Relaxed structures: Fm-3m Ag(110) on F-43m BAs(110)

4 cells of Ag(110) on 3 of BAs(110), with [1-10] along [1-1-2]; the film is strained by +1.4% and +1.4% in the plane and −0.9% along its normal. The learned potential PET-MAD placed the film on the substrate, for up to three pairs of terminations. DFT then relaxed up to 6 Å on each side of the interface, with the rest of the substrate held and the rest of the film rigid, and the same atoms of each slab alone.

The interface (Ag32As42B42), relaxed in r2SCAN+rVV10:
116
Lattice="3.3803 4.7805 0 -6.7606 4.7805 0 0 0 48" pbc="T T F"
As -0.003 1.116 7.02
As -3.384 5.897 7.02
As -0.003 5.897 7.02
B -1.693 2.119 7.547
B -5.073 6.899 7.547
B -1.693 6.899 7.547
B -3.381 4.776 8.846
B -0.001 4.776 8.846
B -3.381 9.556 8.846
As -5.071 3.611 8.862
As -1.69 3.611 8.862
As 1.69 3.611 8.862
As 0.003 1.188 10.548
As -3.378 5.969 10.548
As 0.003 5.969 10.548
B -1.688 2.383 10.565
B -5.068 7.164 10.565
B -1.688 7.164 10.565
B 0 0 12.24
As -5.07 3.585 12.24
As -1.69 3.585 12.24
As 1.69 3.585 12.24
B -3.38 4.78 12.24
B 0 4.78 12.24
As 0 1.195 13.93
B -1.69 2.39 13.93
B 1.69 2.39 13.93
As -3.38 5.976 13.93
As 0 5.976 13.93
B -1.69 7.171 13.93
B 0 0 15.62
As -5.07 3.585 15.62
As -1.69 3.585 15.62
As 1.69 3.585 15.62
B -3.38 4.78 15.62
B 0 4.78 15.62
As 0 1.195 17.31
B -1.69 2.39 17.31
B 1.69 2.39 17.31
As -3.38 5.976 17.31
As 0 5.976 17.31
B -1.69 7.171 17.31
B 0 0 19
As -5.07 3.585 19
As -1.69 3.585 19
As 1.69 3.585 19
B -3.38 4.78 19
B 0 4.78 19
As 0 1.195 20.691
B -1.69 2.39 20.691
B 1.69 2.39 20.691
As -3.38 5.976 20.691
As 0 5.976 20.691
B -1.69 7.171 20.691
B 0 0 22.381
As -5.07 3.585 22.381
As -1.69 3.585 22.381
As 1.69 3.585 22.381
B -3.38 4.78 22.381
B 0 4.78 22.381
As 0 1.195 24.071
B -1.69 2.39 24.071
B 1.69 2.39 24.071
As -3.38 5.976 24.071
As 0 5.976 24.071
B -1.69 7.171 24.071
As -5.068 3.588 25.757
As -1.689 3.59 25.754
As 1.698 3.58 25.765
B -3.376 4.774 25.76
B 0.004 4.774 25.761
B -3.377 9.551 25.753
As -0.004 1.204 27.437
B -1.678 2.381 27.405
B -5.057 7.111 27.415
B -1.694 7.163 27.428
As -3.359 5.952 27.48
As 0.006 6.01 27.464
B 0.022 4.597 28.895
As 1.738 3.543 29.108
B -3.334 4.695 29.1
B 3.353 4.798 29.093
As -1.736 8.394 29.113
As -1.654 3.507 29.166
Ag -0.539 1.669 30.78
Ag -2.304 6.602 30.933
Ag -4.058 4.504 31.294
Ag 0.829 4.483 31.258
Ag -4.956 6.838 32.44
Ag -1.568 4.35 32.537
Ag 0.122 6.809 32.499
Ag -3.239 9.129 32.463
Ag -0.705 1.972 33.853
Ag -2.426 6.766 33.876
Ag -4.11 4.37 34.001
Ag 0.972 4.379 33.978
Ag -4.949 6.764 35.329
Ag 0.134 6.753 35.348
Ag -3.254 9.154 35.337
Ag -1.562 4.368 35.364
Ag -0.712 1.976 36.785
Ag -4.092 4.366 36.785
Ag 0.978 4.366 36.785
Ag -2.402 6.756 36.785
Ag -1.554 4.37 38.187
Ag -4.934 6.761 38.187
Ag 0.136 6.761 38.187
Ag -3.244 9.151 38.187
Ag -0.712 1.977 39.683
Ag -4.092 4.367 39.683
Ag 0.978 4.367 39.683
Ag -2.402 6.757 39.683
Ag -1.559 4.367 40.969
Ag -4.939 6.758 40.969
Ag 0.132 6.758 40.969
Ag -3.249 9.148 40.969

The strained slab of Fm-3m Ag(110) alone (Ag32), relaxed in r2SCAN+rVV10:
32
Lattice="3.3803 4.7805 0 -6.7606 4.7805 0 0 0 23.04" pbc="T T F"
Ag -0.696 1.978 6.618
Ag -4.076 4.364 6.617
Ag 0.992 4.37 6.617
Ag -2.383 6.754 6.617
Ag -1.54 4.365 7.904
Ag -4.919 6.755 7.897
Ag 0.151 6.757 7.904
Ag -3.233 9.145 7.896
Ag -0.692 1.972 9.407
Ag -4.078 4.365 9.404
Ag 0.997 4.364 9.404
Ag -2.386 6.754 9.407
Ag -1.541 4.361 10.798
Ag -4.921 6.752 10.798
Ag 0.149 6.752 10.799
Ag -3.231 9.142 10.798
Ag -0.696 1.97 12.239
Ag -4.076 4.36 12.239
Ag 0.994 4.36 12.239
Ag -2.386 6.751 12.239
Ag -1.538 4.365 13.641
Ag -4.919 6.755 13.641
Ag 0.152 6.755 13.641
Ag -3.229 9.145 13.641
Ag -0.696 1.971 15.138
Ag -4.077 4.361 15.138
Ag 0.994 4.361 15.138
Ag -2.386 6.752 15.138
Ag -1.543 4.362 16.423
Ag -4.923 6.752 16.423
Ag 0.147 6.752 16.423
Ag -3.233 9.142 16.423
